Relaxed structures from a DFT study of TiCl4 adsorbed on bare IrO2(110)

They can include metastable forms and reference structures, such as a clean host or a free molecule. Learned potentials proposed many of the starting structures, and made any amorphous part.

A slab (4 Cl, 36 Ir, 72 O and 1 Ti atoms), relaxed in r2SCAN+rVV10 with the first 36 atoms held:
113
Lattice="11.395 0 0 -4.3741 10.5221 0 0 0 30" pbc="T T F"
O 0 0 5
O 8.767 1.754 5
O 6.139 3.507 5
O 3.51 5.261 5
O 0.882 7.015 5
O -1.746 8.768 5
O 2.398 0.747 6.21
Ir 4.383 0.877 6.21
Ir 10.081 0.877 6.21
O 6.369 1.006 6.21
O -0.23 2.501 6.21
Ir 1.755 2.631 6.21
Ir 7.453 2.631 6.21
O 3.741 2.76 6.21
O 8.537 4.255 6.21
Ir -0.873 4.384 6.21
Ir 4.824 4.384 6.21
O 1.113 4.513 6.21
O 5.908 6.008 6.21
Ir 2.196 6.138 6.21
Ir 7.894 6.138 6.21
O -1.516 6.267 6.21
O 3.28 7.762 6.21
Ir -0.432 7.891 6.21
Ir 5.266 7.891 6.21
O 7.251 8.021 6.21
O 0.652 9.516 6.21
Ir -3.06 9.645 6.21
Ir 2.638 9.645 6.21
O 4.623 9.774 6.21
O 0 0 7.419
O 8.767 1.754 7.419
O 6.139 3.507 7.419
O 3.51 5.261 7.419
O 0.882 7.015 7.419
O -1.746 8.768 7.419
O 4.286 0.718 8.124
O 1.704 2.547 8.132
O -0.941 4.299 8.136
O 7.813 6.015 8.133
O 5.197 7.778 8.13
O 2.558 9.535 8.131
O 6.754 1.595 9.309
Ir 3.067 1.709 9.339
O 4.139 3.341 9.317
Ir 0.409 3.479 9.346
O 1.495 5.099 9.324
O -1.133 6.849 9.34
O 7.649 8.597 9.322
Ir 3.929 8.734 9.339
O 5.016 10.357 9.307
O 1.967 0.091 9.395
Ir 8.745 1.717 9.358
O -0.663 1.845 9.385
Ir 6.12 3.479 9.359
O 8.104 3.602 9.388
Ir 3.482 5.229 9.363
Ir 9.179 5.231 9.363
O 5.47 5.36 9.396
Ir 0.854 6.981 9.37
Ir 6.565 6.976 9.352
O 2.841 7.112 9.408
Ir -1.763 8.732 9.38
O 0.22 8.861 9.415
Ir 1.291 10.496 9.35
Ir 7.005 10.48 9.353
O 1.795 2.669 10.531
O 4.366 0.846 10.59
O -0.885 4.386 10.588
O 7.881 6.126 10.588
O 5.308 7.959 10.561
O 2.688 9.713 10.555
O 8.713 1.673 11.305
O 6.109 3.447 11.307
O 3.485 5.205 11.318
O 0.837 6.926 11.333
O 6.958 10.421 11.298
O -1.781 8.716 11.361
O -0.256 2.377 12.427
Ir 1.728 2.53 12.42
O 2.359 0.668 12.507
Ir 10.014 0.788 12.531
O 6.333 0.945 12.496
Ir 7.417 2.567 12.533
O 3.711 2.678 12.493
O 8.504 4.167 12.512
Ir 4.797 4.302 12.541
O 1.104 4.393 12.53
O 5.846 5.932 12.545
Ir 5.21 7.799 12.471
Ir -0.431 7.852 12.545
O 0.646 9.474 12.524
Ir 2.605 9.572 12.464
Ir 4.36 0.813 12.606
Ir -0.887 4.256 12.553
Ir 2.183 6.008 12.558
Ir 7.835 6.048 12.57
O 3.225 7.68 12.597
O 7.178 7.942 12.6
Ir -3.17 9.595 12.565
O 4.578 9.683 12.584
O -1.543 6.19 12.723
O 8.726 1.681 13.694
O 6.106 3.431 13.692
O 3.484 5.16 13.717
O 6.955 10.484 13.713
O 0.76 6.76 13.867
Cl -1.753 8.821 14.303
O 4.371 0.845 14.363
Ti -0.824 6.234 14.651
Cl -0.658 3.945 14.903
Cl 8.008 5.975 14.897
Cl -0.622 6.856 16.756

A slab (4 Cl, 36 Ir, 72 O and 1 Ti atoms), relaxed in r2SCAN+rVV10 with the first 36 atoms held:
113
Lattice="11.395 0 0 -4.3741 10.5221 0 0 0 30" pbc="T T F"
O 0 0 5
O 8.767 1.754 5
O 6.139 3.507 5
O 3.51 5.261 5
O 0.882 7.015 5
O -1.746 8.768 5
O 2.398 0.747 6.21
Ir 4.383 0.877 6.21
Ir 10.081 0.877 6.21
O 6.369 1.006 6.21
O -0.23 2.501 6.21
Ir 1.755 2.631 6.21
Ir 7.453 2.631 6.21
O 3.741 2.76 6.21
O 8.537 4.255 6.21
Ir -0.873 4.384 6.21
Ir 4.824 4.384 6.21
O 1.113 4.513 6.21
O 5.908 6.008 6.21
Ir 2.196 6.138 6.21
Ir 7.894 6.138 6.21
O -1.516 6.267 6.21
O 3.28 7.762 6.21
Ir -0.432 7.891 6.21
Ir 5.266 7.891 6.21
O 7.251 8.021 6.21
O 0.652 9.516 6.21
Ir -3.06 9.645 6.21
Ir 2.638 9.645 6.21
O 4.623 9.774 6.21
O 0 0 7.419
O 8.767 1.754 7.419
O 6.139 3.507 7.419
O 3.51 5.261 7.419
O 0.882 7.015 7.419
O -1.746 8.768 7.419
O 4.331 0.796 8.134
O 1.684 2.533 8.131
O -0.94 4.276 8.132
O 7.82 6.02 8.129
O 5.187 7.786 8.131
O 2.527 9.476 8.124
O 6.755 1.577 9.322
Ir 3.029 1.713 9.346
O 4.117 3.336 9.317
O 1.495 5.086 9.327
Ir 9.186 5.209 9.349
O -1.129 6.836 9.313
Ir 6.552 6.973 9.339
O 7.638 8.596 9.321
Ir 3.913 8.736 9.349
O 5.001 10.355 9.314
Ir 1.306 10.471 9.343
O 1.957 0.082 9.397
Ir 8.736 1.714 9.366
O -0.674 1.837 9.392
Ir 0.41 3.461 9.357
Ir 6.102 3.465 9.369
O 8.09 3.595 9.402
Ir 3.486 5.219 9.358
O 5.468 5.349 9.398
Ir 0.853 6.974 9.356
O 2.842 7.101 9.403
Ir -1.771 8.72 9.366
O 0.209 8.854 9.385
Ir 6.992 10.477 9.368
O 4.409 0.912 10.552
O 1.722 2.583 10.575
O -0.9 4.339 10.577
O 7.923 6.186 10.555
O 5.308 7.948 10.56
O 2.607 9.606 10.572
O 8.706 1.671 11.321
O 6.071 3.428 11.333
O 3.488 5.177 11.303
O 0.811 6.955 11.3
O -1.798 8.68 11.329
O 6.963 10.434 11.325
O 2.344 0.618 12.535
Ir 4.318 0.752 12.454
O 6.294 0.91 12.539
O -0.296 2.403 12.532
Ir 1.701 2.509 12.548
O 3.687 2.63 12.539
O 8.437 4.157 12.534
Ir 7.802 6.03 12.462
Ir 2.162 6.091 12.451
O -1.612 6.169 12.534
O 3.243 7.694 12.531
Ir 5.197 7.808 12.469
O 4.566 9.699 12.522
Ir 10.021 0.792 12.553
Ir 7.381 2.525 12.558
Ir 4.763 4.245 12.568
Ir -0.965 4.288 12.55
O 1.056 4.43 12.637
O 5.821 5.912 12.602
Ir -0.54 7.785 12.562
O 7.179 7.918 12.576
O 0.576 9.401 12.553
Ir -3.135 9.539 12.561
Ir 2.576 9.558 12.572
O 8.708 1.67 13.704
O 6.071 3.4 13.73
O -1.827 8.652 13.728
O 6.949 10.422 13.712
O 3.293 5.118 13.809
O 0.814 6.75 13.804
Ti 1.53 5.164 14.636
Cl 2.585 9.536 14.834
Cl 1.797 2.647 14.883
Cl -0.885 4.429 14.887
Cl 1.894 5.711 16.721

A slab (4 Cl, 36 Ir, 72 O and 1 Ti atoms), relaxed in r2SCAN+rVV10 with the first 36 atoms held:
113
Lattice="11.395 0 0 -4.3741 10.5221 0 0 0 30" pbc="T T F"
O 0 0 5
O 8.767 1.754 5
O 6.139 3.507 5
O 3.51 5.261 5
O 0.882 7.015 5
O -1.746 8.768 5
O 2.398 0.747 6.21
Ir 4.383 0.877 6.21
Ir 10.081 0.877 6.21
O 6.369 1.006 6.21
O -0.23 2.501 6.21
Ir 1.755 2.631 6.21
Ir 7.453 2.631 6.21
O 3.741 2.76 6.21
O 8.537 4.255 6.21
Ir -0.873 4.384 6.21
Ir 4.824 4.384 6.21
O 1.113 4.513 6.21
O 5.908 6.008 6.21
Ir 2.196 6.138 6.21
Ir 7.894 6.138 6.21
O -1.516 6.267 6.21
O 3.28 7.762 6.21
Ir -0.432 7.891 6.21
Ir 5.266 7.891 6.21
O 7.251 8.021 6.21
O 0.652 9.516 6.21
Ir -3.06 9.645 6.21
Ir 2.638 9.645 6.21
O 4.623 9.774 6.21
O 0 0 7.419
O 8.767 1.754 7.419
O 6.139 3.507 7.419
O 3.51 5.261 7.419
O 0.882 7.015 7.419
O -1.746 8.768 7.419
O 4.25 0.68 8.124
O 1.625 2.431 8.124
O -0.988 4.217 8.126
O 7.781 5.976 8.13
O 5.16 7.725 8.13
O 2.527 9.474 8.126
O 6.747 1.574 9.288
Ir 3.035 1.702 9.341
O 4.12 3.328 9.287
Ir 0.41 3.454 9.338
O 1.492 5.081 9.288
Ir 9.169 5.21 9.345
O -1.143 6.834 9.299
O 7.625 8.581 9.306
Ir 3.919 8.713 9.345
O 5.003 10.336 9.299
Ir 1.286 10.473 9.338
O 1.95 0.076 9.439
Ir 8.732 1.699 9.368
O -0.677 1.829 9.434
Ir 6.104 3.454 9.365
O 8.091 3.581 9.416
Ir 3.475 5.208 9.365
O 5.459 5.335 9.411
Ir 0.845 6.961 9.368
Ir 6.543 6.96 9.353
O 2.829 7.092 9.416
Ir -1.783 8.714 9.372
O 0.203 8.845 9.434
Ir 6.985 10.467 9.372
O -0.809 4.472 10.548
O 2.694 9.738 10.548
O 4.452 0.978 10.557
O 1.823 2.732 10.557
O 7.886 6.126 10.575
O 5.258 7.88 10.575
O 8.689 1.638 11.319
O 6.06 3.39 11.319
O 3.432 5.144 11.319
O 0.805 6.899 11.319
O -1.822 8.655 11.324
O 6.945 10.408 11.324
Ir -0.947 4.257 12.448
Ir 2.549 9.528 12.448
O 2.322 0.634 12.536
Ir 4.301 0.758 12.466
Ir 9.999 0.759 12.55
O -0.304 2.382 12.534
Ir 1.677 2.509 12.466
Ir 7.373 2.51 12.548
O 8.472 4.119 12.481
Ir 4.748 4.269 12.549
O 5.827 5.887 12.496
Ir 2.116 6.018 12.548
Ir 7.823 6.017 12.52
O 3.18 7.65 12.481
Ir -0.509 7.771 12.55
Ir 5.181 7.78 12.52
O 0.571 9.402 12.534
O 6.29 0.888 12.597
O 3.664 2.645 12.592
O 1.034 4.395 12.597
O -1.578 6.144 12.558
O 7.177 7.91 12.586
Ir -3.135 9.532 12.552
O 4.533 9.669 12.558
O 8.702 1.659 13.716
O 6.068 3.402 13.714
O 3.44 5.156 13.714
O 0.82 6.918 13.716
O -1.811 8.665 13.719
O 6.95 10.421 13.719
Cl 7.922 5.76 14.899
Cl 4.907 7.773 14.899
Ti 6.822 7.376 16.021
Cl -3.406 9.124 16.463
Cl 6.21 6.458 17.879

A slab (36 Ir and 72 O atoms), relaxed in r2SCAN+rVV10 with the first 36 atoms held:
108
Lattice="11.395 0 0 -4.3741 10.5221 0 0 0 26" pbc="T T F"
O 0 0 5
O 8.767 1.754 5
O 6.139 3.507 5
O 3.51 5.261 5
O 0.882 7.015 5
O -1.746 8.768 5
O 2.398 0.747 6.21
Ir 4.383 0.877 6.21
Ir 10.081 0.877 6.21
O 6.369 1.006 6.21
O -0.23 2.501 6.21
Ir 1.755 2.631 6.21
Ir 7.453 2.631 6.21
O 3.741 2.76 6.21
O 8.537 4.255 6.21
Ir -0.873 4.384 6.21
Ir 4.824 4.384 6.21
O 1.113 4.513 6.21
O 5.908 6.008 6.21
Ir 2.196 6.138 6.21
Ir 7.894 6.138 6.21
O -1.516 6.267 6.21
O 3.28 7.762 6.21
Ir -0.432 7.891 6.21
Ir 5.266 7.891 6.21
O 7.251 8.021 6.21
O 0.652 9.516 6.21
Ir -3.06 9.645 6.21
Ir 2.638 9.645 6.21
O 4.623 9.774 6.21
O 0 0 7.419
O 8.767 1.754 7.419
O 6.139 3.507 7.419
O 3.51 5.261 7.419
O 0.882 7.015 7.419
O -1.746 8.768 7.419
O 4.522 1.085 8.124
O 1.894 2.837 8.124
O -0.735 4.591 8.124
O 8.031 6.344 8.124
O 5.403 8.098 8.124
O 2.776 9.852 8.124
Ir 5.738 0.061 9.341
O 2.026 0.19 9.277
Ir 3.11 1.815 9.341
O -0.602 1.944 9.278
Ir 0.482 3.569 9.341
O 8.165 3.698 9.279
Ir -2.146 5.322 9.341
O 5.537 5.451 9.279
Ir 6.62 7.076 9.341
O 2.908 7.205 9.278
Ir 3.992 8.83 9.341
O 0.28 8.959 9.277
Ir 0.043 0.064 9.37
O 6.823 1.687 9.445
Ir 8.809 1.817 9.37
O 4.195 3.441 9.445
Ir 6.181 3.571 9.37
O 1.567 5.195 9.446
Ir 3.553 5.325 9.37
O -1.061 6.948 9.447
Ir 0.925 7.079 9.37
O 7.705 8.702 9.447
Ir -1.703 8.832 9.37
O 5.077 10.456 9.445
O 4.323 0.786 10.558
O 1.694 2.539 10.558
O -0.934 4.293 10.559
O 7.833 6.047 10.559
O 5.205 7.8 10.558
O 2.577 9.554 10.558
O 0.095 0.143 11.322
O 8.862 1.897 11.322
O 6.234 3.65 11.322
O 3.606 5.404 11.322
O 0.977 7.157 11.322
O -1.65 8.912 11.322
Ir 4.486 1.031 12.46
O 6.468 1.155 12.517
Ir 1.858 2.785 12.46
O 3.84 2.908 12.517
Ir -0.77 4.538 12.46
O 1.211 4.662 12.517
Ir 7.997 6.292 12.46
O -1.417 6.416 12.518
Ir 5.369 8.046 12.46
O 7.35 8.169 12.518
Ir 2.74 9.8 12.46
O 4.722 9.923 12.517
O 2.5 0.901 12.606
Ir 10.182 1.03 12.553
O -0.128 2.654 12.606
Ir 7.554 2.783 12.553
O 8.639 4.408 12.606
Ir 4.926 4.537 12.553
O 6.011 6.162 12.606
Ir 2.298 6.29 12.553
O 3.382 7.915 12.606
Ir -0.33 8.044 12.553
O 0.754 9.669 12.606
Ir -2.958 9.798 12.553
O 0.084 0.127 13.714
O 8.851 1.881 13.714
O 6.223 3.634 13.714
O 3.595 5.388 13.714
O 0.967 7.142 13.714
O -1.661 8.896 13.714

A slab (4 Cl, 36 Ir, 72 O and 1 Ti atoms), relaxed in rev-vdW-DF2 with the first 36 atoms held:
113
Lattice="11.4679 0 0 -4.4021 10.5894 0 0 0 30.192" pbc="T T F"
O 0 0 5.032
O 8.823 1.765 5.032
O 6.178 3.529 5.032
O 3.533 5.295 5.032
O 0.888 7.06 5.032
O -1.757 8.824 5.032
O 2.413 0.752 6.25
Ir 4.411 0.883 6.25
Ir 10.146 0.883 6.25
O 6.41 1.012 6.25
O -0.232 2.517 6.25
Ir 1.766 2.648 6.25
Ir 7.501 2.648 6.25
O 3.765 2.778 6.25
O 8.592 4.282 6.25
Ir -0.879 4.412 6.25
Ir 4.855 4.412 6.25
O 1.12 4.542 6.25
O 5.946 6.046 6.25
Ir 2.21 6.177 6.25
Ir 7.944 6.177 6.25
O -1.526 6.307 6.25
O 3.301 7.812 6.25
Ir -0.435 7.941 6.25
Ir 5.3 7.941 6.25
O 7.297 8.072 6.25
O 0.656 9.577 6.25
Ir -3.08 9.707 6.25
Ir 2.655 9.707 6.25
O 4.653 9.837 6.25
O 0 0 7.467
O 8.823 1.765 7.467
O 6.178 3.529 7.467
O 3.533 5.295 7.467
O 0.888 7.06 7.467
O -1.757 8.824 7.467
O 4.556 1.099 8.194
O 1.9 2.85 8.2
O -0.742 4.583 8.195
O 8.073 6.371 8.187
O 5.404 8.133 8.195
O 2.79 9.908 8.2
O 2.039 0.192 9.347
O 8.222 3.728 9.349
O 5.576 5.494 9.349
O 0.283 9.016 9.347
Ir 0.041 0.064 9.433
Ir 5.775 0.065 9.416
Ir 3.133 1.827 9.416
Ir 8.867 1.831 9.433
O -0.605 1.96 9.357
Ir 0.486 3.594 9.42
Ir 6.222 3.595 9.431
Ir -2.162 5.361 9.402
Ir 3.577 5.36 9.434
Ir 0.932 7.122 9.433
Ir 6.668 7.121 9.401
O 2.93 7.253 9.357
Ir -1.714 8.888 9.424
Ir 4.019 8.888 9.42
O 6.868 1.701 9.514
O 4.224 3.465 9.514
O 1.582 5.228 9.501
O -1.066 6.995 9.471
O 7.756 8.76 9.471
O 5.108 10.527 9.501
O 4.353 0.795 10.637
O 1.713 2.567 10.643
O 7.954 6.192 10.566
O 2.601 9.627 10.643
O -0.852 4.438 10.658
O 5.314 7.976 10.658
O 0.081 0.133 11.4
O 8.909 1.883 11.401
O 6.249 3.637 11.395
O 3.609 5.419 11.401
O 0.979 7.185 11.4
O -1.661 8.969 11.39
Ir 4.5 1.015 12.57
O 6.496 1.118 12.641
Ir 1.828 2.795 12.574
Ir 7.58 2.765 12.632
O 3.829 2.898 12.641
O 8.636 4.417 12.639
Ir 4.933 4.531 12.632
O 6.054 6.14 12.639
O -1.46 6.468 12.589
Ir -0.341 8.08 12.63
O 7.421 8.194 12.59
Ir -2.988 9.847 12.63
Ir 2.767 9.82 12.574
O 2.497 0.9 12.693
Ir 10.231 1.01 12.652
O -0.17 2.666 12.712
Ir -0.843 4.57 12.655
O 1.181 4.677 12.664
Ir 2.295 6.306 12.652
Ir 8.033 6.31 12.748
O 3.415 7.926 12.712
Ir 5.431 8.036 12.656
O 0.761 9.71 12.693
O 4.753 9.945 12.664
O 0.099 0.136 13.806
O 8.878 1.862 13.807
O 6.228 3.605 13.794
O 3.601 5.382 13.807
O 0.975 7.204 13.806
O -1.667 8.96 13.795
Cl -1.232 4.902 14.984
Cl 5.886 7.804 14.984
Ti 8.055 6.343 15.255
Cl 7.047 4.833 16.457
Cl -2.433 7.814 16.535

A slab (4 Cl, 36 Ir, 72 O and 1 Ti atoms), relaxed in vdW-DF2 with the first 36 atoms held:
113
Lattice="11.7722 0 0 -4.5189 10.8703 0 0 0 30.993" pbc="T T F"
O 0 0 5.166
O 9.057 1.812 5.166
O 6.342 3.623 5.166
O 3.626 5.435 5.166
O 0.911 7.247 5.166
O -1.804 9.058 5.166
O 2.477 0.772 6.416
Ir 4.528 0.906 6.416
Ir 10.415 0.906 6.416
O 6.58 1.039 6.416
O -0.238 2.584 6.416
Ir 1.813 2.718 6.416
Ir 7.7 2.718 6.416
O 3.865 2.851 6.416
O 8.82 4.396 6.416
Ir -0.902 4.529 6.416
Ir 4.984 4.529 6.416
O 1.15 4.662 6.416
O 6.104 6.207 6.416
Ir 2.269 6.341 6.416
Ir 8.155 6.341 6.416
O -1.566 6.474 6.416
O 3.389 8.019 6.416
Ir -0.446 8.152 6.416
Ir 5.44 8.152 6.416
O 7.491 8.287 6.416
O 0.674 9.831 6.416
Ir -3.161 9.964 6.416
Ir 2.725 9.964 6.416
O 4.776 10.098 6.416
O 0 0 7.665
O 9.057 1.812 7.665
O 6.342 3.623 7.665
O 3.626 5.435 7.665
O 0.911 7.247 7.665
O -1.804 9.058 7.665
O 4.548 0.935 8.416
O 1.822 2.736 8.422
O -0.878 4.528 8.419
O 8.16 6.348 8.405
O 5.429 8.173 8.419
O 2.739 9.98 8.422
Ir 5.886 -0.001 9.674
Ir 11.771 0 9.689
O 2.051 0.135 9.677
O 7.006 1.676 9.694
Ir 3.17 1.812 9.674
Ir 9.058 1.811 9.69
O -0.664 1.946 9.681
O 4.289 3.489 9.694
Ir 0.449 3.627 9.68
Ir 6.341 3.622 9.684
O 8.394 3.76 9.663
O 1.574 5.3 9.692
Ir 3.626 5.436 9.69
Ir 9.505 5.44 9.66
O 5.68 5.571 9.663
O -1.142 7.111 9.669
Ir 0.912 7.246 9.689
Ir 6.805 7.242 9.66
O 2.964 7.381 9.681
O 7.916 8.922 9.669
Ir -1.803 9.059 9.683
Ir 4.088 9.054 9.68
O 0.249 9.193 9.678
O 5.202 10.735 9.692
O 8.151 6.335 10.845
O 4.511 0.88 10.932
O 1.796 2.696 10.939
O 2.712 9.94 10.939
O -0.905 4.523 10.954
O 5.436 8.148 10.954
O 0.001 0.01 11.711
O 9.06 1.805 11.712
O 6.328 3.602 11.703
O 3.62 5.435 11.712
O 0.92 7.252 11.711
O -1.786 9.084 11.702
Ir 4.529 0.907 12.925
Ir 1.786 2.736 12.928
Ir 2.753 9.946 12.928
O 2.475 0.793 13.036
Ir 10.415 0.906 13.006
O 6.582 1.019 13.03
Ir 7.694 2.708 12.984
O 3.845 2.845 13.03
O 8.777 4.404 12.975
Ir 4.977 4.52 12.984
Ir -0.951 4.561 13.008
O 1.126 4.671 13.048
O 6.127 6.171 12.975
Ir 2.269 6.341 13.006
O -1.59 6.51 12.969
Ir 5.488 8.12 13.009
Ir -0.439 8.162 12.983
O 7.533 8.278 12.969
O 0.693 9.837 13.036
Ir -3.156 9.975 12.983
O 4.793 10.079 13.048
O -0.256 2.602 13.053
Ir 8.155 6.342 13.119
O 3.413 8.01 13.053
O 0.018 0.012 14.181
O 9.034 1.792 14.182
O 6.32 3.591 14.171
O 3.617 5.406 14.182
O 0.915 7.269 14.181
O -1.788 9.082 14.169
Cl -1.377 4.853 15.419
Cl 5.92 7.838 15.419
Ti 8.161 6.349 15.683
Cl 7.143 4.825 16.916
Cl -2.598 7.871 16.923

A slab (4 Cl, 36 Ir, 72 O and 1 Ti atoms), relaxed in rev-vdW-DF2 with the first 36 atoms held:
113
Lattice="11.4679 0 0 -4.4021 10.5894 0 0 0 30.192" pbc="T T F"
O 0 0 5.032
O 8.823 1.765 5.032
O 6.178 3.529 5.032
O 3.533 5.295 5.032
O 0.888 7.06 5.032
O -1.757 8.824 5.032
O 2.413 0.752 6.25
Ir 4.411 0.883 6.25
Ir 10.146 0.883 6.25
O 6.41 1.012 6.25
O -0.232 2.517 6.25
Ir 1.766 2.648 6.25
Ir 7.501 2.648 6.25
O 3.765 2.778 6.25
O 8.592 4.282 6.25
Ir -0.879 4.412 6.25
Ir 4.855 4.412 6.25
O 1.12 4.542 6.25
O 5.946 6.046 6.25
Ir 2.21 6.177 6.25
Ir 7.944 6.177 6.25
O -1.526 6.307 6.25
O 3.301 7.812 6.25
Ir -0.435 7.941 6.25
Ir 5.3 7.941 6.25
O 7.297 8.072 6.25
O 0.656 9.577 6.25
Ir -3.08 9.707 6.25
Ir 2.655 9.707 6.25
O 4.653 9.837 6.25
O 0 0 7.467
O 8.823 1.765 7.467
O 6.178 3.529 7.467
O 3.533 5.295 7.467
O 0.888 7.06 7.467
O -1.757 8.824 7.467
O 4.293 0.703 8.203
O 1.616 2.437 8.201
O -1.014 4.194 8.202
O 7.815 5.97 8.195
O 5.159 7.751 8.198
O 2.501 9.472 8.192
O -1.151 6.855 9.347
O 6.782 1.565 9.359
Ir 3.034 1.699 9.417
Ir 8.776 1.702 9.429
O 4.126 3.333 9.351
Ir 0.397 3.459 9.428
Ir 6.125 3.465 9.432
O 1.488 5.092 9.361
Ir 3.492 5.229 9.419
Ir 9.227 5.221 9.418
Ir 0.843 6.995 9.417
Ir 6.579 6.994 9.407
O 7.672 8.629 9.355
Ir -1.796 8.752 9.428
Ir 3.926 8.768 9.418
O 5.018 10.398 9.351
Ir 1.298 10.517 9.414
Ir 7.022 10.521 9.431
O 1.955 0.056 9.495
O -0.696 1.822 9.488
O 8.123 3.594 9.5
O 5.486 5.36 9.494
O 2.843 7.122 9.496
O 0.196 8.886 9.48
O 4.46 0.95 10.625
O 7.991 6.257 10.627
O 5.357 8.014 10.63
O 1.739 2.602 10.656
O -0.906 4.374 10.658
O 2.62 9.662 10.654
O 8.733 1.641 11.397
O 6.084 3.414 11.412
O 3.482 5.172 11.379
O 0.791 6.958 11.377
O -1.834 8.697 11.408
O 6.983 10.46 11.401
Ir 4.324 0.722 12.546
Ir 2.155 6.097 12.536
O 2.342 0.592 12.629
Ir 10.063 0.763 12.636
O 6.31 0.88 12.649
O -0.317 2.39 12.607
Ir 1.692 2.494 12.637
Ir 7.405 2.508 12.644
O 3.69 2.609 12.649
O 8.47 4.157 12.628
Ir -0.993 4.286 12.639
Ir 7.827 6.036 12.556
O -1.65 6.175 12.645
O 3.246 7.708 12.623
Ir -0.564 7.8 12.648
Ir 5.209 7.821 12.562
O 0.559 9.43 12.645
Ir -3.177 9.565 12.648
O 4.575 9.722 12.633
Ir 4.77 4.241 12.655
O 1.041 4.425 12.736
O 5.838 5.919 12.698
O 7.199 7.93 12.692
Ir 2.572 9.585 12.667
O 8.746 1.653 13.797
O 6.094 3.397 13.825
O -1.854 8.683 13.823
O 6.978 10.465 13.806
O 3.293 5.117 13.898
O 0.796 6.761 13.893
Ti 1.517 5.165 14.736
Cl 2.576 9.552 14.939
Cl 1.78 2.638 14.983
Cl -0.901 4.42 14.987
Cl 1.884 5.708 16.829

A slab (4 Cl, 36 Ir, 72 O and 1 Ti atoms), relaxed in vdW-DF2 with the first 36 atoms held:
113
Lattice="11.7722 0 0 -4.5189 10.8703 0 0 0 30.993" pbc="T T F"
O 0 0 5.166
O 9.057 1.812 5.166
O 6.342 3.623 5.166
O 3.626 5.435 5.166
O 0.911 7.247 5.166
O -1.804 9.058 5.166
O 2.477 0.772 6.416
Ir 4.528 0.906 6.416
Ir 10.415 0.906 6.416
O 6.58 1.039 6.416
O -0.238 2.584 6.416
Ir 1.813 2.718 6.416
Ir 7.7 2.718 6.416
O 3.865 2.851 6.416
O 8.82 4.396 6.416
Ir -0.902 4.529 6.416
Ir 4.984 4.529 6.416
O 1.15 4.662 6.416
O 6.104 6.207 6.416
Ir 2.269 6.341 6.416
Ir 8.155 6.341 6.416
O -1.566 6.474 6.416
O 3.389 8.019 6.416
Ir -0.446 8.152 6.416
Ir 5.44 8.152 6.416
O 7.491 8.287 6.416
O 0.674 9.831 6.416
Ir -3.161 9.964 6.416
Ir 2.725 9.964 6.416
O 4.776 10.098 6.416
O 0 0 7.665
O 9.057 1.812 7.665
O 6.342 3.623 7.665
O 3.626 5.435 7.665
O 0.911 7.247 7.665
O -1.804 9.058 7.665
O 4.429 0.756 8.427
O 1.687 2.542 8.428
O -1.014 4.347 8.428
O 8.046 6.163 8.419
O 5.321 7.992 8.421
O 2.59 9.76 8.417
O 6.969 1.616 9.626
O 4.242 3.432 9.618
O 1.535 5.239 9.63
O -1.175 7.047 9.615
O 7.882 8.866 9.622
O 5.157 10.684 9.618
O 2.015 0.071 9.74
Ir 3.121 1.757 9.677
Ir 9.017 1.758 9.684
O -0.705 1.884 9.733
Ir 0.417 3.564 9.69
Ir 6.295 3.569 9.685
O 8.348 3.702 9.743
Ir 3.593 5.38 9.673
Ir 9.481 5.37 9.678
O 5.641 5.515 9.735
Ir 0.873 7.193 9.671
Ir 6.76 7.191 9.664
O 2.927 7.324 9.738
Ir -1.836 8.996 9.682
Ir 4.037 9.014 9.677
O 0.209 9.135 9.723
Ir 1.342 10.807 9.673
Ir 7.216 10.811 9.686
O 4.567 0.957 10.919
O 8.188 6.403 10.922
O 5.489 8.214 10.924
O 2.693 9.924 10.947
O 1.787 2.675 10.952
O -0.927 4.493 10.954
O 8.982 1.709 11.705
O 6.262 3.528 11.721
O 3.591 5.333 11.684
O 0.829 7.167 11.682
O -1.868 8.949 11.719
O 7.184 10.761 11.709
Ir 4.453 0.763 12.893
Ir 8.05 6.218 12.905
Ir 2.23 6.285 12.867
Ir 5.363 8.049 12.91
O 2.42 0.627 12.987
Ir 10.344 0.804 12.985
O 6.493 0.925 12.997
O -0.312 2.473 12.965
Ir 1.751 2.581 12.988
Ir 7.618 2.596 12.995
O 3.804 2.701 12.995
O 8.707 4.288 12.987
Ir -1.006 4.42 12.989
Ir 4.917 4.371 13.006
O -1.678 6.363 12.992
O 3.349 7.934 12.974
Ir -0.57 8.033 12.999
O 7.404 8.164 13.045
O 0.584 9.705 13.007
Ir -3.247 9.842 13
Ir 2.656 9.861 13.021
O 4.713 10.002 12.981
O 1.085 4.568 13.107
O 6.01 6.097 13.06
O 8.99 1.715 14.17
O 6.266 3.502 14.199
O -1.893 8.931 14.198
O 7.176 10.762 14.178
O 3.371 5.297 14.295
O 0.864 6.952 14.29
Ti 1.588 5.345 15.152
Cl 1.858 2.744 15.403
Cl -0.901 4.578 15.406
Cl 2.666 9.835 15.351
Cl 1.948 5.888 17.277
